Relaxed crystal structures

ZnAlON (Pca21), relaxed in HSEsol:
{"group": "Pca2_1", "cell": {"a": 5.449, "b": 6.272, "c": 5.062}, "sites": [["Al", "4a", 0.086, 0.1176, 0], ["Zn", "4a", 0.0767, 0.6393, 1.0012], ["N", "4a", 0.0962, 0.1109, 0.368], ["O", "4a", 0.0673, 0.6381, 0.4016]]}

CuCdAlTe3 (C2221), relaxed in r2SCAN:
{"group": "C222_1", "cell": {"a": 18.735, "b": 6.189, "c": 6.172}, "sites": [["Cd", "4a", 0.7525, 0, 0], ["Cu", "4a", 0.4227, 0, 0], ["Al", "4a", 0.0787, 0, 0], ["Te", "4b", 0, 0.7432, 0.25], ["Te", "8c", 0.8448, 0.2571, 0.2502]]}

CdZnAlSbTe2 (Cm), relaxed in r2SCAN:
{"group": "Cm", "cell": {"a": 14.728, "b": 4.412, "c": 6.313, "beta": 115.31}, "sites": [["Zn", "2a", 0, 0, 0], ["Cd", "2a", 0.3188, 0, 0.314], ["Al", "2a", 0.6573, 0, 0.663], ["Sb", "2a", 0.1506, 0, 0.8885], ["Te", "2a", 0.4997, 0, 0.2441], ["Te", "2a", 0.827, 0, 0.6088]]}
